Relaxed surfaces of CdNiGe2O6 (C2/c)

Miller indices refer to the conventional cell with roughly a = 10.1 Å, b = 9.0 Å, c = 5.4 Å, beta = 105.5°. A slab's termination, or an adsorbate's site, needn't be the most stable one. Unless it was free, the lattice is the bulk crystal's, which may come from another functional.

A (110) slab (8 Cd, 16 Ge, 8 Ni and 48 O atoms), relaxed in r2SCAN:
80
Lattice="5.3288 0 0 2.343 13.2518 0 0 0 29.2545" pbc="T T F"
O 5.626 5.769 7.83
O 6.798 12.395 7.829
O 1.405 1.191 8.479
O 2.577 7.817 8.48
Ge 5.18 0.377 8.781
Ge 6.352 7.003 8.782
O 4.187 1.879 9.042
O 5.358 8.505 9.042
Cd 5.552 4.086 9.227
Cd 6.723 10.712 9.227
Ge 2.539 1.727 9.733
Ge 3.711 8.353 9.734
O 2.096 3.361 10.191
O 3.267 9.987 10.192
O 1.207 6.085 10.28
O 2.379 12.711 10.28
Ni 2.815 5.218 10.906
Ni 3.986 11.844 10.907
O 2.619 0.483 11.003
O 3.791 7.109 11.003
O 4.586 4.47 11.417
O 5.757 11.096 11.417
Ni 5.504 6.39 11.915
Ni 6.675 13.017 11.915
O 5.168 1.644 12.1
O 6.34 8.27 12.1
Ge 4.602 3.183 12.6
Ge 5.773 9.809 12.6
O 1.924 5.548 12.703
O 3.096 12.174 12.703
Cd 1.683 1.007 13.095
Cd 2.854 7.633 13.095
O 2.965 2.989 13.312
O 4.136 9.615 13.311
O 4.624 6.481 13.753
O 5.796 13.107 13.752
Ge 1.933 4.324 13.937
Ge 3.104 10.95 13.937
O 5.616 3.631 14.023
O 6.787 10.257 14.023
O 0.356 0.938 15.232
O 1.528 7.564 15.231
Ge 4.039 0.246 15.318
Ge 5.211 6.871 15.318
O 2.519 4.715 15.502
O 3.69 11.341 15.502
O 3.007 1.58 15.943
O 4.178 8.206 15.943
Cd 4.289 3.563 16.16
Cd 5.46 10.189 16.16
O 5.219 5.648 16.552
O 6.39 12.274 16.552
Ge 1.37 1.387 16.655
Ge 2.541 8.013 16.655
O 0.803 2.926 17.155
O 1.975 9.552 17.154
Ni 1.64 4.805 17.339
Ni 2.811 11.431 17.339
O 1.386 0.1 17.838
O 2.558 6.726 17.838
O 3.352 4.087 18.252
Ni 4.329 5.978 18.348
O 4.524 10.713 18.252
Ni 5.5 12.604 18.348
O 5.936 5.11 18.975
O 7.107 11.736 18.974
O 3.875 1.209 19.063
O 5.047 7.835 19.063
Ge 3.432 2.843 19.521
Ge 4.604 9.469 19.521
Cd 0.42 0.484 20.028
Cd 1.591 7.11 20.028
O 1.785 2.691 20.212
O 2.956 9.317 20.212
Ge 0.791 4.193 20.473
Ge 1.963 10.818 20.473
O 4.566 3.379 20.775
O 5.738 10.005 20.775
O 1.516 5.427 21.425
O 2.688 12.052 21.425

A (11-1) slab (12 Cd, 24 Ge, 12 Ni and 72 O atoms), relaxed in r2SCAN:
120
Lattice="10.1079 0 0 1.5741 10.4055 0 0 0 27.5604" pbc="T T F"
O 6.195 2.992 7.647
O 1.928 8.195 7.647
O 9.012 1.295 7.858
O 2.949 1.641 7.897
O 8.858 3.732 7.909
O 4.746 6.498 7.857
O 8.79 6.844 7.897
O 4.592 8.935 7.909
Ni 5.427 4.733 8.027
Ni 11.268 9.936 8.027
Ge 7.655 2.307 8.349
Ge 3.388 7.51 8.349
Ge 2.68 0.091 8.596
Ge 8.521 5.294 8.596
Cd 0.632 2.492 8.786
Cd 6.473 7.694 8.786
O 6.615 0.683 8.872
O 2.348 5.886 8.872
O 1.023 0.236 9.139
Cd 4.768 2.042 9.117
O 6.864 5.439 9.139
Cd 10.609 7.244 9.117
O 4.546 4.198 9.736
O 10.387 9.4 9.736
O 3.88 0.027 9.948
O 9.721 5.23 9.948
Ge 2.872 4.703 10.06
Ge 8.713 9.906 10.06
O 7.457 2.94 10.166
O 3.19 8.143 10.166
O 1.921 3.296 10.37
O 7.762 8.499 10.37
Ni 6.158 4.935 10.893
Ni 1.891 10.137 10.893
O 9.826 1.683 11.059
O 5.559 6.886 11.059
Ge 8.168 1.984 11.449
Ge 3.901 7.186 11.449
O 7.258 0.46 11.575
O 2.991 5.663 11.575
Ge 3.632 0.261 11.679
Ge 9.473 5.464 11.679
O 4.598 1.758 11.856
O 10.439 6.961 11.856
O 1.936 0.536 11.961
O 7.777 5.738 11.961
Ni 1.176 2.524 12.206
Ni 7.017 7.727 12.206
O 5.38 4.349 12.622
O 10.313 4.288 12.621
O 6.046 9.491 12.621
O 11.221 9.552 12.622
O 7.954 2.673 13.06
Ge 4.402 3.009 13.087
O 3.687 7.876 13.06
Ge 10.243 8.211 13.087
O 2.712 3.181 13.468
O 8.553 8.384 13.468
Cd 6.172 0.161 13.603
Cd 1.905 5.363 13.603
Cd 7.084 4.821 13.958
Cd 2.817 10.024 13.958
O 0.436 1.801 14.093
O 6.277 7.003 14.093
Ge 8.855 1.973 14.473
O 5.302 2.309 14.5
Ge 4.588 7.176 14.473
O 11.143 7.512 14.5
O 7.876 0.632 14.938
O 2.943 0.694 14.94
O 3.609 5.835 14.938
O 8.784 5.896 14.94
Ni 1.972 2.458 15.354
Ni 7.813 7.66 15.354
O 1.212 4.446 15.599
O 7.053 9.649 15.599
O 8.658 3.224 15.704
O 4.391 8.427 15.704
Ge 9.624 4.721 15.881
Ge 5.357 9.924 15.881
O 5.998 4.522 15.985
O 1.731 9.724 15.985
Ge 5.088 2.998 16.111
Ge 10.929 8.201 16.111
O 3.43 3.298 16.502
O 9.271 8.501 16.502
Ni 7.098 0.047 16.668
Ni 2.831 5.25 16.668
O 1.227 1.685 17.19
O 7.068 6.888 17.19
O 5.799 2.041 17.394
O 1.532 7.244 17.394
Ge 0.276 0.279 17.501
Ge 6.117 5.481 17.501
O 9.376 4.955 17.613
O 5.109 10.157 17.613
O 8.71 0.784 17.824
O 4.443 5.987 17.824
Cd 8.488 2.94 18.443
O 2.125 4.745 18.421
Cd 4.221 8.143 18.443
O 7.966 9.948 18.421
O 6.642 4.298 18.688
O 2.375 9.501 18.688
Cd 2.517 2.49 18.775
Cd 8.358 7.693 18.775
Ge 10.576 4.89 18.965
Ge 6.309 10.093 18.965
Ge 5.601 2.675 19.211
Ge 1.334 7.877 19.211
Ni 7.829 0.249 19.533
Ni 3.562 5.451 19.534
O 4.398 1.25 19.651
O 10.307 3.341 19.663
O 4.244 3.687 19.703
O 10.239 6.452 19.651
O 6.04 8.543 19.663
O 10.085 8.89 19.703
O 7.061 1.989 19.914
O 2.794 7.192 19.914

A (22-1) slab (16 Cd, 32 Ge, 16 Ni and 96 O atoms), relaxed in r2SCAN with the first 68 atoms held:
160
Lattice="12.7431 0 0 -5.7893 12.1485 0 0 0 25.8309" pbc="T T F"
O 8.76 5.769 10.693
O 5.865 11.843 10.693
Cd 8.979 3.462 10.872
Ge 1.272 5.777 10.861
Cd 6.085 9.536 10.872
Ge -1.623 11.852 10.861
O -1.631 4.111 11.056
O -4.525 10.185 11.056
Ni 0.869 0.064 11.194
O 0.65 2.166 11.196
Ge 5.905 2.332 11.224
Ni -2.025 6.138 11.194
O -2.245 8.241 11.196
Ge 3.01 8.407 11.224
Ge 10.315 0.352 11.59
O 2.827 0.518 11.618
Ni 2.608 2.621 11.621
Ge 7.421 6.426 11.59
O -0.067 6.593 11.618
Ni -0.287 8.695 11.621
O 2.213 4.648 11.759
O -0.682 10.722 11.759
Cd 4.346 5.297 11.942
Cd 1.452 11.371 11.942
Ge -0.689 2.981 11.953
Ge -3.584 9.056 11.953
O 4.566 2.99 12.121
O 1.671 9.064 12.121
O 7.074 1.596 12.376
O 4.18 7.671 12.376
O 10.884 1.752 12.551
O 6.479 5.404 12.608
O 7.99 7.826 12.551
O 3.585 11.478 12.608
O -2.42 6.04 13.223
O -5.315 12.114 13.223
O 8.813 3.618 13.28
O 5.918 9.692 13.28
O -0.12 3.773 13.455
O -3.015 9.847 13.455
O 2.388 2.38 13.709
O -0.506 8.454 13.709
Cd 2.608 0.072 13.889
Ge 7.643 2.388 13.878
Cd -0.287 6.146 13.889
Ge 4.749 8.462 13.878
O 4.741 0.721 14.072
O 1.846 6.795 14.072
Ni 4.346 2.748 14.21
O 4.127 4.851 14.213
Ge 9.382 5.017 14.241
Ni 1.452 8.823 14.21
O 1.232 10.925 14.213
Ge 6.487 11.091 14.241
Ge 1.049 3.037 14.607
O 6.304 3.203 14.635
Ni 6.085 5.306 14.637
Ge -1.845 9.111 14.607
O 3.41 9.277 14.635
Ni 3.19 11.38 14.637
O 8.584 1.259 14.775
O 5.69 7.333 14.775
Cd 10.718 1.908 14.958
Ge 2.788 5.666 14.97
Cd 7.823 7.982 14.958
Ge -0.107 11.74 14.97
O 8.043 5.674 15.138
O 5.148 11.749 15.138
O 3.295 0.941 7.279
O -0.981 4.44 7.264
O 0.4 7.016 7.279
O -3.876 10.515 7.264
O 2.862 4.688 7.518
O -0.033 10.763 7.518
Cd 5.472 0.766 7.729
Cd 2.577 6.84 7.729
O 5.345 3.019 7.839
O 2.45 9.093 7.839
O 7.705 1.467 8.002
O 4.81 7.541 8.002
Ge 10.762 3.353 8.141
Ge 7.867 9.427 8.141
O 7.084 5.518 8.177
Ge -0.43 5.888 8.202
O 4.19 11.592 8.177
Ge -3.324 11.962 8.202
Ni 7.16 3.429 8.321
Ni 4.266 9.503 8.321
O 11.646 1.946 8.453
Ge 3.959 3.84 8.534
O 9.201 3.93 8.5
O 8.752 8.02 8.454
Ge 1.065 9.914 8.534
O 6.306 10.004 8.5
Ni 8.895 6.014 8.711
Ni 6.001 12.088 8.711
Ge 8.626 0.305 8.892
Cd 1.071 2.708 8.887
Ge 5.732 6.379 8.892
Cd -1.824 8.782 8.887
O 1.007 0.332 9.064
O -1.888 6.406 9.064
O 0.603 5.001 9.395
O -2.291 11.075 9.395
O 3.065 2.797 9.642
O 4.691 5.143 9.63
O 0.171 8.871 9.642
O 1.796 11.218 9.63
O 5.361 0.921 10.287
O 6.909 3.369 10.28
O 2.466 6.995 10.287
O 4.014 9.443 10.28
O 9.292 1.169 10.359
O 6.398 7.244 10.359
O 10.405 4.2 15.472
O 1.593 4.449 15.544
O 7.51 10.274 15.472
O -1.302 10.523 15.544
O 0.045 2 15.551
O -2.85 8.075 15.551
O 2.263 0.226 16.201
O 3.889 2.573 16.189
O -0.632 6.3 16.201
O 0.994 8.646 16.189
O 6.35 0.369 16.435
O 3.456 6.443 16.436
O 5.947 5.037 16.767
O 3.053 11.112 16.767
Cd 5.883 2.661 16.944
Ge -1.672 5.064 16.939
Cd 2.988 8.736 16.944
Ge -4.567 11.139 16.939
Ni 7.907 5.429 17.12
Ni 5.013 11.504 17.12
O 10.496 1.439 17.33
Ge 2.995 1.529 17.296
O 7.601 7.514 17.331
Ge 0.1 7.604 17.296
O 8.051 3.423 17.377
O 5.156 9.497 17.377
Ni -0.207 1.94 17.51
Ni -3.101 8.015 17.51
Ge 4.489 5.555 17.629
Ge 1.594 11.63 17.629
Ge 8.935 2.017 17.69
O 9.718 5.926 17.654
Ge 6.04 8.091 17.689
O 6.824 12 17.654
O -0.751 3.902 17.829
O -3.645 9.977 17.829
O 1.609 2.351 17.992
O -1.286 8.425 17.992
Cd 1.482 4.603 18.102
Cd -1.412 10.678 18.102
O 4.092 0.681 18.313
O 1.197 6.755 18.313
O 7.935 0.929 18.567
O 3.659 4.428 18.552
O 5.04 7.003 18.567
O 0.765 10.502 18.552
